Relaxed structures: amorphous SiO2/HfO2 with an oxide layer of 75% La and 25% Sr

Each slab has the added oxide between SiO2 below and HfO2 above. Learned potentials melted, quenched and relaxed it. DFT then relaxed only its middle, for up to 12 steps.

A slab (Hf24La6O107Si24Sr2), relaxed in r2SCAN:
163
Lattice="10.5 0 0 0 10.5 0 0 0 29" pbc="T T F"
O 7.549 8.555 5.017
O 9.002 6.321 5.198
O 10.416 8.448 5.153
O 5.518 10.246 5.361
O 6.22 2.295 5.548
Si 8.935 7.883 5.558
O 3.552 1.296 5.658
O 8.865 1.651 5.741
O 2.024 6.709 5.81
O 2.268 9.375 5.77
O 0.997 1.225 5.887
Si 5.123 1.172 6.038
O 8.237 4.099 6.008
O 0.493 4.634 5.956
Si 1.264 8.144 6.057
Si 6.49 9.203 6.096
Si 9.44 5.14 6.226
Si 2.34 0.419 6.292
Si 7.66 2.62 6.26
Si 10.136 1.412 6.711
Si 1.809 5.321 6.677
O 3.163 4.462 6.979
O 5.609 8.139 6.951
O 7.305 10.165 7.144
O 8.773 8.165 7.166
O 9.89 0.076 7.59
O 0.75 8.021 7.606
O 5.156 1.197 7.676
O 10.246 2.674 7.74
O 9.471 5.821 7.704
O 2.434 0.303 7.902
O 7.465 2.416 7.864
Si 8.641 9.618 7.868
O 1.423 5.681 8.23
O 5.323 3.706 8.376
Si 4.047 4.688 8.371
O 4.529 6.225 8.382
Si 0.167 6.698 8.402
Si 5.025 7.752 8.427
Si 6.013 2.256 8.573
O 3.753 8.69 8.843
Si 2.896 9.976 9.183
Si 10.169 2.51 9.38
O 8.361 9.19 9.411
O 6.096 8.023 9.586
O 3.296 4.341 9.768
O 0.912 1.54 9.87
O 10.421 7.39 9.872
O 3.674 0.61 10.017
O 1.735 9.288 10.048
O 8.852 2.039 10.146
O 6.205 2.075 10.141
O 10.433 3.974 10.101
O 7.957 6.293 10.151
Si 7.594 7.862 10.187
La 7.514 4.146 10.801
Si 0.554 8.583 10.868
O 10.299 10.073 11.329
Si 0.728 0.926 11.368
Si 3.287 4.222 11.389
Si 3.614 1.062 11.547
Sr 7.575 0.347 11.566
Si 0.308 3.856 11.703
O 7.801 8.357 11.703
O 3.598 2.652 11.807
O 1.755 4.493 11.932
O 2.14 0.521 12.12
O 0.295 2.271 12.232
O 4.193 5.22 12.213
O 4.82 0.302 12.265
O 0.746 7.849 12.264
O 9.658 4.508 12.58
O 7.091 5.066 12.858
La 9.045 6.84 13.002
O 4.19 8.563 13.613
Si 4.884 9.997 13.723
O 9.211 0.538 13.77
O 5.889 2.821 13.848
O 6.516 9.9 13.797
Si 6.581 4.232 14.178
La 3.67 6.449 14.172
Sr 1.182 9.587 14.181
O 9.468 8.37 14.492
O 4.139 0.454 14.773
La 9.667 2.395 14.829
Hf 8.092 9.782 14.932
La 3.901 2.644 15.101
O 5.456 5.062 15.106
O 7.889 4.078 15.195
O 2.327 4.648 15.457
O 1.177 1.303 15.591
O 2.142 7.851 15.658
O 7.289 8.374 16.131
O 7.953 0.914 16.151
O 5.301 2.66 17.28
O 0.108 3.104 17.341
Hf 1.655 4.524 17.256
La 6.786 4.616 17.271
O 2.731 2.726 17.403
Hf 1.624 8.279 17.436
O 0.125 9.761 17.371
O 2.671 10.068 17.511
Hf 1.422 1.141 17.561
O 0.698 6.362 17.557
O 5.397 9.95 17.59
Hf 6.675 1.125 17.701
O 5.687 6.642 17.672
Hf 6.758 8.39 17.961
O 7.808 2.563 18.456
O 3.166 4.913 18.545
O 8.648 4.969 18.591
O 7.748 10.203 18.677
O 8.543 7.841 18.787
O 3.121 7.945 18.778
Hf 4.132 2.856 19.021
Hf 9.555 3.132 19.076
Hf 9.91 6.386 19.118
Hf 9.593 9.723 19.092
Hf 4.039 9.974 19.073
Hf 4.403 6.394 19.158
O 0.025 1.169 19.326
O 2.921 1.213 19.354
O 5.467 1.219 19.537
O 0.463 4.617 19.622
O 5.482 4.579 19.57
O 0.453 8.208 19.582
O 5.498 8.249 19.673
O 4.379 2.923 21.233
O 9.631 2.926 21.223
O 4.38 6.42 21.232
O 9.631 6.419 21.222
O 4.384 9.92 21.23
O 9.634 9.918 21.222
O 1.659 2.914 21.424
O 6.906 2.919 21.427
O 1.659 6.414 21.427
O 6.908 6.417 21.428
O 1.661 9.915 21.421
O 6.909 9.917 21.423
Hf 0.549 1.164 21.706
Hf 5.796 1.167 21.716
Hf 0.545 4.665 21.709
Hf 5.794 4.668 21.718
Hf 0.548 8.164 21.707
Hf 5.797 8.168 21.716
Hf 3.129 2.913 22.817
Hf 8.383 2.918 22.81
Hf 3.131 6.414 22.817
Hf 8.384 6.416 22.811
Hf 3.131 9.914 22.814
Hf 8.385 9.916 22.808
O 1.984 1.162 23.238
O 4.427 1.167 23.188
O 7.239 1.167 23.238
O 9.678 1.17 23.176
O 1.983 4.662 23.239
O 4.424 4.668 23.191
O 7.237 4.667 23.241
O 9.677 4.67 23.183
O 1.984 8.166 23.238
O 4.426 8.166 23.187
O 7.238 8.169 23.239
O 9.679 8.166 23.179

A slab (Hf24La6O107Si24Sr2), relaxed in r2SCAN:
163
Lattice="10.5 0 0 0 10.5 0 0 0 29" pbc="T T F"
O 5.884 4.93 5.13
O 6.747 2.186 5.217
O 7.482 9.965 5.283
O 4.007 6.961 5.415
O 6.456 7.503 5.428
O 4.28 2.982 5.579
O 2.08 8.963 5.623
O 2.395 1.121 5.699
Si 5.82 3.424 5.786
O 1.711 3.65 5.783
O 1.597 6.34 5.752
Si 5.43 6.338 5.858
Si 7.099 0.85 6.083
Si 2.645 7.499 6.104
O 8.898 7.745 6.141
Si 7.484 8.54 6.095
Si 2.865 2.581 6.22
O 9.919 5.189 6.202
Si 1.023 4.974 6.394
Si 1.762 10.338 6.453
O 0.201 0.15 6.783
O 5.765 0.5 6.983
Si 9.241 6.435 7.031
O 8.332 1.097 7.103
O 6.34 3.605 7.327
O 5.428 6.012 7.473
O 7.07 8.876 7.643
O 7.943 5.783 7.723
O 2.886 7.628 7.709
O 3.097 2.569 7.819
Si 9.657 0.679 7.913
O 2.472 10.2 7.897
O 1.308 4.886 7.996
Si 6.574 5.019 8.11
O 10.321 6.966 8.153
Si 6.027 9.979 8.233
Si 3.154 8.936 8.631
O 10.076 2.051 8.708
O 4.735 9.194 8.761
Si 0.363 5.67 9.079
O 9.18 10.322 9.209
Si 2.85 2.814 9.419
O 6.65 0.248 9.537
O 9.819 4.535 9.658
O 6.37 4.91 9.698
O 3.763 4.135 9.828
Si 10.088 2.944 10.036
O 1.386 2.951 10.028
Si 8.092 0.74 10.105
O 2.517 8.841 10.098
O 8.284 2.354 10.154
O 3.617 1.57 10.299
O 0.954 6.355 10.408
Si 5.133 4.42 10.625
O 5.656 3.002 11.28
Si 4.569 1.846 11.615
O 8.481 0.31 11.654
O 10.122 2.574 11.691
Si 0.172 6.688 11.801
La 1.92 9.96 11.828
O 5.033 5.422 11.874
O 5.427 0.553 12.122
O 9.194 6.136 12.071
O 0.372 8.249 12.156
O 4.379 8.612 12.369
Si 9.328 1.4 12.531
O 3.56 2.283 12.795
La 7.769 4.509 12.829
O 1.166 5.81 12.858
Si 5.275 9.733 13.059
La 3.609 6.558 13.171
O 10.488 0.62 13.37
O 8.372 2.172 13.611
O 6.605 9.277 13.866
O 2.215 8.854 14.043
Si 0.632 5.209 14.307
O 5.758 3.325 14.35
O 4.39 10.353 14.369
O 9.65 4.566 14.484
O 6.792 5.982 14.536
Sr 10.26 8.908 14.459
O 1.64 3.994 14.643
Hf 3.49 3.03 14.653
Si 3.426 9.191 15.035
La 6.629 1.397 15.219
O 2.126 1.575 15.218
O 4.353 7.828 15.161
O 4.002 5.002 15.316
O 0.72 6.457 15.32
La 10.401 2.183 15.407
Hf 6.495 7.823 15.417
O 8.409 8.278 15.883
O 8.84 0.434 15.992
Hf 5.903 4.659 15.973
O 4.389 2.131 16.235
O 7.617 3.424 16.391
O 2.942 9.555 16.525
La 9.181 6.142 16.741
Hf 2.876 0.98 17.047
O 6.553 6.417 16.987
Sr 2.607 6.692 17.117
O 6.207 8.99 17.113
Hf 8.098 9.767 17.421
O 0.989 1.325 17.592
O 0.386 7.447 17.706
O 6.921 1.083 17.829
O 5.621 4.091 17.951
O 9.639 4.38 18.221
Hf 7.7 3.022 18.406
O 8.342 7.635 18.648
O 2.673 4.558 18.69
O 4.407 6.698 18.724
O 3.845 0.869 18.781
Hf 6.269 7.54 18.879
O 9.42 9.883 18.851
O 9.103 2.007 19.215
Hf 0.213 0.868 19.434
Hf 0.768 4.354 19.41
Hf 4.626 4.863 19.436
Hf 10.292 8.037 19.448
Hf 5.611 0.77 19.46
O 6.397 9.459 19.804
O 6.381 2.591 19.942
O 6.47 5.865 19.95
O 1.127 9.542 19.93
O 1.275 2.531 20.022
O 0.913 6.224 19.994
O 5.196 0.823 21.584
O 10.445 0.826 21.582
O 5.192 4.313 21.586
O 10.441 4.313 21.592
O 5.194 7.813 21.579
O 10.443 7.812 21.581
O 2.47 0.816 21.773
O 7.72 0.82 21.78
O 2.466 4.312 21.786
O 7.717 4.317 21.789
O 2.466 7.81 21.77
O 7.717 7.818 21.777
Hf 1.35 2.563 22.072
Hf 6.601 2.567 22.074
Hf 1.349 6.061 22.071
Hf 6.602 6.066 22.069
Hf 1.354 9.564 22.059
Hf 6.604 9.568 22.067
Hf 3.936 0.813 23.163
Hf 9.189 0.817 23.167
Hf 3.937 4.311 23.169
Hf 9.185 4.316 23.175
Hf 3.934 7.811 23.159
Hf 9.186 7.816 23.164
O 5.225 2.565 23.543
O 10.477 2.563 23.546
O 5.225 6.065 23.535
O 10.476 6.068 23.543
O 5.225 9.564 23.531
O 10.477 9.568 23.526
O 2.786 2.559 23.598
O 8.038 2.566 23.602
O 2.787 6.066 23.595
O 8.036 6.071 23.597
O 2.787 9.561 23.584
O 8.038 9.567 23.595

A slab (Hf24La6O107Si24Sr2), relaxed in r2SCAN:
163
Lattice="10.5 0 0 0 10.5 0 0 0 29" pbc="T T F"
O 0.84 8.941 5.015
O 9.098 7.178 5.258
O 5.346 7.885 5.334
O 3.725 9.862 5.278
O 8.989 4.465 5.52
O 6.382 10.398 5.469
O 1.665 0.791 5.582
O 8.192 1.866 5.675
O 2.261 3.598 5.746
O 4.191 5.452 5.71
O 6.791 5.821 5.735
Si 2.143 9.735 5.719
Si 9.937 8.491 5.794
Si 5.168 9.394 5.902
O 8.937 9.77 5.884
Si 8.383 5.905 6.004
Si 5.375 6.476 6.133
Si 7.77 0.373 6.183
Si 1.586 2.216 6.344
Si 9.028 3.075 6.372
Si 2.922 4.879 6.538
O 0.037 2.566 6.55
O 1.899 6.135 6.777
O 2.336 8.826 7.08
O 10.449 7.977 7.249
O 5.347 9.317 7.53
O 8.534 5.994 7.629
Si 1.474 7.513 7.557
O 2.355 1.893 7.731
O 5.153 6.781 7.73
O 7.542 0.557 7.778
O 8.458 3.424 7.869
O 3.437 4.273 7.969
Si 5.214 8.133 8.645
Si 8.52 4.809 8.74
Si 2.932 2.97 8.784
O 1.749 7.167 9.111
O 10.105 4.743 9.188
Si 7.835 0.486 9.344
O 3.9 8.527 9.484
O 4.253 2.373 9.562
O 6.406 7.955 9.729
O 8.906 9.739 9.758
O 6.308 0.507 9.9
O 1.867 3.626 9.906
O 7.428 4.85 9.858
O 1.279 9.513 9.874
O 8.654 1.748 9.964
Si 2.414 8.306 10.085
Si 0.485 4.344 10.435
Si 5.159 1.441 10.593
Si 10.332 9.637 10.603
O 8.306 6.985 11.216
Si 7.013 7.952 11.211
Si 9.494 1.813 11.329
O 10.331 3.199 11.439
O 0.318 5.693 11.407
O 10.449 0.512 11.469
O 4.162 0.642 11.53
Sr 5.761 4.922 11.497
O 6.088 2.448 11.559
O 2.595 7.909 11.609
O 10.319 8.369 11.666
Si 9.733 6.824 11.954
O 7.027 9.399 11.983
O 6.044 7.32 12.448
O 8.528 1.799 12.618
Si 7.059 2.504 12.909
O 4.042 3.785 12.933
O 7.416 4.03 13.235
Si 6.188 8.795 13.308
La 3.898 1.36 13.63
O 9.723 6.629 13.552
La 1.594 7.98 13.55
O 4.75 9.326 13.789
Si 2.938 4.213 14.009
O 2.312 5.735 13.95
O 6.371 1.621 14.065
O 1.858 2.968 14.084
La 9.878 3.817 14.179
O 7.227 8.848 14.532
O 2.358 10.267 14.781
O 9.471 1.609 15.424
O 3.679 4.367 15.507
O 2.451 7.769 15.718
Hf 3.946 9.255 15.752
La 7.482 0.458 15.875
O 0.81 4.78 15.868
La 7.889 6.955 15.855
O 4.879 0.562 16.102
O 8.758 4.474 16.097
Hf 2.459 5.859 16.206
O 5.211 7.75 16.199
La 0.831 0.884 16.343
O 9.224 8.698 16.603
Sr 5.35 4.152 17.23
Hf 10.169 4.502 17.522
O 6.595 2.121 17.722
O 6.561 6.239 17.827
O 3.82 9.477 17.828
O 0.826 2.729 17.852
O 3.721 5.941 17.938
O 1.131 6.263 17.862
O 9.145 6.271 17.927
O 1.118 9.553 17.889
O 6.429 9.556 17.955
O 3.751 2.543 18.105
Hf 10.329 7.989 18.137
Hf 4.938 0.848 18.212
Hf 5.139 7.743 18.263
O 8.713 0.791 18.971
O 8.885 4.049 19.128
Hf 2.173 2.411 19.402
Hf 7.661 2.462 19.425
Hf 7.713 5.94 19.432
Hf 2.385 6.222 19.502
O 8.951 8.168 19.531
Hf 2.411 9.585 19.478
Hf 7.681 9.689 19.514
O 3.58 0.698 19.706
O 3.652 7.829 19.706
O 1.566 4.348 19.901
O 6.451 4.317 19.875
O 6.411 7.717 19.926
O 1.104 7.803 19.933
O 1.115 0.778 19.976
O 6.279 0.835 19.968
O 2.309 2.552 21.596
O 7.557 2.563 21.587
O 7.561 6.049 21.587
O 2.311 6.058 21.594
O 2.307 9.555 21.595
O 7.555 9.551 21.586
O 5.031 2.557 21.782
O 10.283 2.557 21.781
O 5.034 6.055 21.78
O 10.286 6.058 21.786
O 5.029 9.557 21.782
O 10.281 9.557 21.781
Hf 0.9 0.806 22.077
Hf 6.147 0.806 22.07
Hf 0.903 4.306 22.078
Hf 6.154 4.306 22.073
Hf 0.902 7.807 22.079
Hf 6.149 7.806 22.069
Hf 3.568 2.554 23.177
Hf 8.815 2.556 23.171
Hf 3.571 6.054 23.175
Hf 8.815 6.053 23.173
Hf 3.565 9.554 23.178
Hf 8.813 9.554 23.17
O 2.274 0.805 23.549
O 7.524 0.807 23.535
O 2.279 4.307 23.547
O 7.526 4.308 23.548
O 7.525 7.803 23.539
O 4.717 0.806 23.602
O 9.964 0.805 23.599
O 4.721 4.305 23.6
O 9.968 4.304 23.601
O 2.277 7.807 23.551
O 4.719 7.804 23.599
O 9.966 7.807 23.603

A slab (Hf24La6O107Si24Sr2), relaxed in r2SCAN:
163
Lattice="10.5 0 0 0 10.5 0 0 0 30" pbc="T T F"
O 9.739 0.756 5.448
O 1.187 9.284 5.578
O 9.006 8.667 5.776
O 8.738 3.546 5.875
O 8.251 6.157 5.86
Si 10.173 9.781 6.034
O 2.245 6.961 6.235
O 3.973 8.956 6.177
O 6.047 0.08 6.293
Si 9.345 2.083 6.359
O 5.645 2.652 6.385
O 3.972 4.904 6.384
O 6.487 8.022 6.446
Si 2.411 8.58 6.45
Si 8.047 7.609 6.573
Si 8.325 4.835 6.797
O 3.032 2.526 6.902
Si 5.438 9.182 6.852
O 0.265 2.458 7.025
Si 4.377 3.445 7.016
Si 6.451 1.424 7.097
O 8.058 1.578 7.219
Si 2.793 5.747 7.163
O 1.712 4.614 7.635
O 6.914 4.845 7.643
Si 1.647 2.975 7.657
O 10.213 9.863 7.655
O 9.506 5.06 7.909
O 2.159 9.079 7.986
O 8.411 7.379 8.182
O 3.34 6.514 8.476
O 5.422 9.258 8.496
O 5.941 1.275 8.63
O 4.755 3.789 8.576
O 0.404 7.352 8.579
Si 0.667 8.96 8.599
Si 9.608 6.411 8.807
Si 6.05 4.673 9.024
O 1.731 2.239 9.086
Si 5.973 10.418 9.484
O 5.484 5.994 9.749
O 9.557 1.641 9.786
O 7.569 10.24 9.926
O 7.05 3.899 10.013
Si 3.834 6.076 9.987
O 0.549 9.522 10.085
Si 0.523 2.228 10.185
O 9.544 6.037 10.382
O 3.125 4.755 10.486
Si 8.434 0.884 10.712
O 0.428 3.733 10.761
O 5.224 10.445 10.871
O 3.673 7.184 11.192
O 1.034 1.244 11.41
O 7.52 1.902 11.534
Si 10.017 4.916 11.506
Si 0.383 10.229 11.509
Si 7.263 3.559 11.596
O 9.275 10.442 11.793
O 8.721 4.148 12.024
La 2.621 3.545 12.336
Sr 7.111 8.55 12.281
Si 4.823 0.487 12.398
O 4.41 2.011 12.483
O 3.484 10.06 12.539
O 6.215 4.128 12.581
O 0.973 9.277 12.629
O 0.329 5.484 12.747
Si 3.908 6.833 12.787
O 5.37 7.36 13.241
O 3.65 5.35 13.291
Si 2.409 9.299 13.41
O 6.009 10.466 13.38
O 2.876 7.78 13.697
Sr 5.108 3.63 14.513
O 2.703 2.978 14.638
O 7.492 8.526 14.731
O 2.181 10.09 14.774
La 10.205 5.961 15.068
La 7.791 0.325 15.225
O 9.907 3.56 15.38
O 10.059 10.236 15.397
La 5.493 8.132 15.458
O 7.065 2.649 15.561
Si 1.008 9.784 15.894
O 1.416 5.243 16.231
La 1.443 2.865 16.287
O 1.185 8.22 16.285
Hf 8.437 3.378 16.686
O 8.516 5.487 16.739
O 5.722 10.24 16.697
O 4.893 6.186 16.805
O 1.603 0.366 17.021
O 8.813 1.445 17.363
La 2.276 6.638 17.617
O 7.141 3.961 18.449
O 10.062 3.972 18.404
O 3.695 4.124 18.392
O 10.385 6.967 18.425
Hf 5.436 5.318 18.454
O 3.575 9.194 18.548
O 7.323 9.333 18.619
Hf 5.42 10.389 18.611
Hf 8.904 5.706 18.754
Hf 2.061 0.163 18.922
O 0.079 9.839 18.913
Hf 8.749 0.302 18.979
O 7.008 6.563 18.98
O 3.927 1.234 19.239
O 6.73 1.238 19.399
O 1.545 2.04 19.407
O 4.478 6.573 19.647
Hf 3.451 3.099 20.024
O 1.849 7.149 20.039
Hf 0.102 8.153 20.12
O 9.095 1.83 20.238
Hf 7.242 2.97 20.214
Hf 0.09 3.231 20.168
Hf 7.275 8.131 20.243
Hf 3.556 8.13 20.312
O 8.962 7.011 20.478
O 5.373 3.894 20.551
O 5.425 9.252 20.567
O 1.85 4.199 20.723
O 8.806 4.363 20.654
O 8.785 9.518 20.732
O 1.944 9.619 20.709
O 0.098 3.055 22.341
O 3.623 3.056 22.343
O 7.111 3.054 22.346
O 0.113 8.306 22.339
O 3.632 8.308 22.336
O 7.122 8.305 22.341
O 0.113 0.334 22.532
O 3.618 0.335 22.53
O 7.116 0.335 22.538
O 0.115 5.581 22.539
O 3.62 5.583 22.54
O 7.116 5.584 22.545
Hf 1.865 4.475 22.823
Hf 5.368 4.47 22.832
Hf 8.862 4.469 22.829
Hf 1.867 9.725 22.816
Hf 5.369 9.72 22.82
Hf 8.864 9.72 22.822
Hf 0.11 1.807 23.924
Hf 3.615 1.806 23.924
Hf 7.112 1.807 23.931
Hf 0.119 7.059 23.925
Hf 3.623 7.061 23.924
Hf 7.121 7.061 23.931
O 1.863 0.666 24.342
O 5.36 0.66 24.347
O 8.865 0.661 24.349
O 1.857 3.105 24.291
O 5.362 3.103 24.309
O 8.856 3.104 24.307
O 1.869 5.919 24.348
O 1.873 8.359 24.288
O 5.373 8.357 24.299
O 8.869 8.356 24.302
O 5.368 5.915 24.356
O 8.871 5.913 24.353

A slab (Hf24La6O107Si24Sr2), relaxed in r2SCAN:
163
Lattice="10.5 0 0 0 10.5 0 0 0 29" pbc="T T F"
O 0.157 7.94 5.144
O 8.508 2.124 5.177
O 2.84 7.321 5.227
O 8 7.351 5.188
O 0.565 1.267 5.331
O 2.162 9.77 5.341
O 5.884 2.443 5.416
O 5.411 6.386 5.392
O 3.276 1.653 5.548
O 7.429 4.682 5.545
O 9.048 9.944 5.543
Si 1.643 8.293 5.724
Si 9.534 1 5.81
Si 9.2 8.319 5.794
Si 7.337 3.072 5.85
Si 6.974 6.236 5.863
Si 1.981 0.748 5.957
Si 3.934 6.487 6.086
O 3.195 5.057 6.311
Si 4.66 1.943 6.366
O 4.979 0.571 7.182
O 1.437 8.235 7.321
O 9.583 1.3 7.413
O 9.196 7.953 7.397
O 7.467 2.858 7.458
O 4.41 3.12 7.455
O 7.012 6.582 7.465
O 4.149 7.168 7.528
O 1.915 0.639 7.602
Si 3.121 4.091 7.599
O 1.792 3.168 7.731
O 7.395 0.229 8.028
Si 8.22 1.629 8.216
Si 5.835 0.018 8.435
Si 8.152 7.243 8.425
O 5.471 8.962 8.62
Si 1.863 1.843 8.694
Si 4.33 7.898 8.916
Si 1.427 8.425 8.884
O 3.28 4.87 9.039
O 8.768 5.952 9.257
O 0.889 6.993 9.42
O 2.968 8.646 9.387
O 3.29 1.877 9.515
O 7.707 8.224 9.589
O 0.505 9.53 9.618
O 0.703 1.937 9.784
O 8.31 1.975 9.769
O 5.454 0.488 9.959
O 5.838 2.964 10.037
O 4.67 6.804 10.115
Si 4.678 1.862 10.343
Si 3.659 5.542 10.458
Si 7.322 2.77 10.776
Si 8.712 5.66 10.842
Si 0.931 6.678 10.991
O 7.944 4.241 11.059
Si 0.258 9.598 11.238
O 2.384 6.078 11.29
Si 0.779 1.94 11.422
O 10.265 5.651 11.388
O 4.238 4.473 11.561
La 6.949 8.622 11.746
O 1.229 0.348 11.758
O 0.826 8.117 11.82
O 9.266 9.75 11.758
O 4.239 1.899 11.93
O 1.942 3 11.873
O 7.884 6.524 11.927
O 9.936 2.287 12.141
O 7.062 2.141 12.203
Si 3.435 3.29 12.401
La 6.746 4.748 13.397
La 8.699 0.91 13.484
O 5.524 6.846 13.593
O 7.16 9.653 13.715
O 3.545 3.425 13.979
La 3.215 0.458 14.151
O 2.94 6.042 14.216
O 3.529 8.584 14.239
Sr 1.118 7.885 14.424
Si 4.166 7.097 14.467
O 1.029 10.269 14.546
O 7.511 2.95 14.807
O 0.424 4.076 14.752
O 8.194 5.508 14.961
Hf 2.169 4.5 15.37
O 9.585 1.749 15.633
Hf 9.149 3.844 15.619
Sr 7.147 7.857 15.607
O 2.209 1.8 15.766
O 4.628 0.86 15.975
O 4.654 6.83 16.024
Hf 0.603 0.627 16.331
O 1.272 6.167 16.254
La 6.84 1.255 16.43
O 8.141 9.812 16.591
O 0.258 9.164 16.875
O 2.541 3.799 17.287
Hf 3.583 1.859 17.401
O 5.421 2.938 17.529
O 9.04 3.758 17.626
O 5.793 8.783 17.618
O 9.196 7.394 17.747
Hf 0.784 7.359 17.754
O 2.688 8.18 17.766
O 1.959 0.673 17.987
Hf 4.575 7.226 17.988
O 9.911 0.823 18.189
Hf 8.997 9.468 18.293
O 6.274 5.911 18.39
O 4.271 0.467 18.836
O 7.441 0.684 18.829
O 3.783 5.61 18.982
Hf 9.167 2.379 19.085
Hf 5.49 4.178 19.077
O 0.658 5.836 19.074
Hf 2.104 4.458 19.18
Hf 2.477 9.663 19.154
La 8.517 5.933 19.273
Hf 5.919 9.895 19.25
O 0.617 8.723 19.525
O 0.455 3.113 19.681
O 3.782 3.148 19.665
O 7.411 3.432 19.69
O 4.184 8.507 19.728
O 7.574 8.514 19.671
O 2.231 4.543 21.319
O 9.229 4.544 21.314
O 5.728 4.55 21.316
O 2.232 9.792 21.318
O 5.729 9.799 21.314
O 9.226 9.795 21.315
O 2.229 2.015 21.51
O 5.728 2.022 21.509
O 9.23 2.018 21.511
O 2.229 7.264 21.512
O 5.729 7.272 21.515
O 9.229 7.267 21.505
Hf 0.48 3.131 21.8
Hf 3.978 3.135 21.8
Hf 7.479 3.136 21.797
Hf 0.479 8.381 21.797
Hf 3.977 8.384 21.802
Hf 7.48 8.386 21.798
Hf 2.228 0.545 22.902
Hf 5.728 0.549 22.899
Hf 9.227 0.546 22.9
Hf 2.228 5.795 22.904
Hf 5.728 5.798 22.903
Hf 9.228 5.798 22.897
O 0.478 1.693 23.329
O 3.978 1.695 23.326
O 7.477 1.696 23.324
O 0.479 4.502 23.271
O 3.98 4.503 23.275
O 7.479 4.504 23.271
O 0.476 6.944 23.326
O 3.977 6.944 23.33
O 7.482 6.946 23.325
O 0.477 9.751 23.269
O 3.98 9.753 23.275
O 7.479 9.754 23.273

A slab (Hf24La6O107Si24Sr2), relaxed in r2SCAN:
163
Lattice="10.5 0 0 0 10.5 0 0 0 30" pbc="T T F"
O 2.934 7.616 5.331
O 2.021 5.082 5.484
O 2.283 10.496 5.699
O 10.009 3.853 5.85
O 4.697 5.555 5.889
Si 3.159 6.142 6.015
O 1.854 2.555 6.104
O 7.084 4.106 6.105
Si 2.674 8.983 6.213
Si 1.091 3.98 6.283
O 6.705 0.15 6.463
Si 2.622 1.268 6.683
O 4.266 1.364 6.67
Si 8.585 3.684 6.696
O 9.384 10.019 6.659
Si 6.032 5.204 6.779
O 4.204 9.258 6.79
O 8.49 2.088 7.04
O 6.965 6.523 7.032
O 1.292 8.655 7.044
Si 5.177 0.056 7.069
Si 8.154 0.487 7.191
O 9.471 7.399 7.263
Si 10.236 8.835 7.455
O 2.877 6.383 7.602
O 1.141 4.42 7.849
O 8.774 4.814 7.876
Si 8.352 6.4 7.895
O 2.164 1.002 8.242
O 5.543 4.683 8.252
O 5.476 10.496 8.632
Si 2.068 5.465 8.665
O 8.065 0.122 8.769
O 10.206 9.215 9.036
O 7.957 6.722 9.427
O 3.296 4.737 9.459
O 10.371 1.247 9.607
Si 4.881 4.909 9.681
Si 9.411 10.427 9.725
Si 1.519 1.116 9.756
O 1.152 6.149 9.818
Si 5.347 9.84 10.098
O 5.31 6.407 10.18
O 6.517 8.724 10.209
O 3.953 9.078 10.252
Si 6.755 7.156 10.428
O 1.671 10.193 10.533
O 2.122 2.383 10.564
La 7.15 2.203 10.727
O 5.491 3.926 10.787
O 5.474 0.558 11.118
O 8.765 10.33 11.172
Si 2.731 9.189 11.304
Si 1.392 6.308 11.466
O 2.404 7.607 11.561
O 8.374 3.49 11.942
O 2.219 4.887 11.888
O 7.163 6.765 11.94
Si 2.287 3.178 12.021
O 0.2 6.668 12.443
O 3.731 2.944 12.73
O 3.002 9.925 12.7
Si 8.254 10.326 12.774
O 7.335 1.159 12.862
La 4.843 5.097 12.947
O 1.113 2.63 12.967
O 7.071 9.193 12.966
Si 7.007 7.607 13.374
Si 8.416 3.684 13.532
La 4.99 0.707 13.557
O 9.543 10.131 13.661
O 9.561 4.757 13.932
O 5.514 7.207 13.861
O 6.928 4.314 13.96
O 8.226 7.299 14.362
La 1.228 10.357 14.375
O 8.883 2.492 14.54
Hf 10.243 6.651 14.533
Hf 0.575 3.56 14.742
O 1.433 5.345 14.797
O 5.817 2.361 15.159
O 0.924 8.173 15.254
O 3.788 10.017 15.254
Si 6.211 3.91 15.46
O 4.95 4.903 15.473
O 1.423 1.805 15.633
Sr 3.363 7.128 15.594
O 6.366 10.368 15.755
Hf 7.636 1.539 16.111
O 9.538 6.303 16.475
Si 4.881 10.03 16.469
O 10.448 3.681 16.605
O 7.395 3.756 16.562
O 9.385 0.897 16.794
Sr 7.332 7.615 17.008
O 4.941 8.513 17.093
Hf 0.567 1.92 17.504
O 4.527 0.629 17.59
O 2.789 6.659 17.847
La 0.383 7.907 17.807
Hf 9.26 4.709 17.928
O 7.183 1.354 18.034
O 8.734 9.085 18.274
O 2.351 9.213 18.626
La 3.477 4.484 18.738
O 7.796 5.842 18.75
O 0.388 0.296 18.847
O 1.766 2.813 18.832
O 9.644 2.818 18.842
O 0.251 5.668 18.808
Hf 8.789 0.421 19.015
Hf 3.953 8.01 19.011
O 5.068 6.298 19.224
Hf 5.555 1.011 19.254
O 5.303 3.047 19.649
O 5.192 9.419 19.829
O 0.279 8.01 20.22
Hf 1.438 9.684 20.347
O 7.245 0.264 20.351
Hf 6.601 5.657 20.37
Hf 0.576 2.625 20.573
O 2.373 4.809 20.69
Hf 0.723 6.078 20.748
O 2.958 7.977 20.822
O 2.03 1.12 20.897
O 9.673 1.207 20.925
O 7.512 4.019 21.011
O 4.818 1.08 21.179
O 10.143 4.469 21.161
Hf 5.873 2.984 21.785
O 5.08 5.057 21.779
Hf 5.901 9.9 21.817
O 7.519 6.5 21.974
O 5.426 7.852 22.378
O 1.899 9.66 22.377
O 1.534 3.016 22.502
O 1.753 6.276 22.517
O 9.91 9.635 22.5
Hf 3.111 1.024 22.639
O 6.851 1.57 22.695
Hf 8.716 0.881 22.791
O 4.159 2.842 22.791
Hf 3.053 4.637 22.816
Hf 8.749 4.704 22.756
O 9.796 6.494 22.754
Hf 3.341 8.061 22.825
O 9.405 2.8 22.995
O 4.337 9.985 23.063
Hf 8.412 8.004 23.162
O 7.409 9.797 23.159
O 6.84 4.216 23.536
Hf 5.967 6.08 23.615
O 3.971 6.227 23.877
Hf 0.717 9.734 24.089
Hf 0.541 2.849 24.196
Hf 0.656 6.387 24.215
O 1.93 1.065 24.302
O 9.925 0.884 24.483
O 1.922 4.491 24.525
O 9.946 4.675 24.536
O 2.01 8.112 24.455
O 7.242 7.207 24.567
O 9.983 8.144 24.64
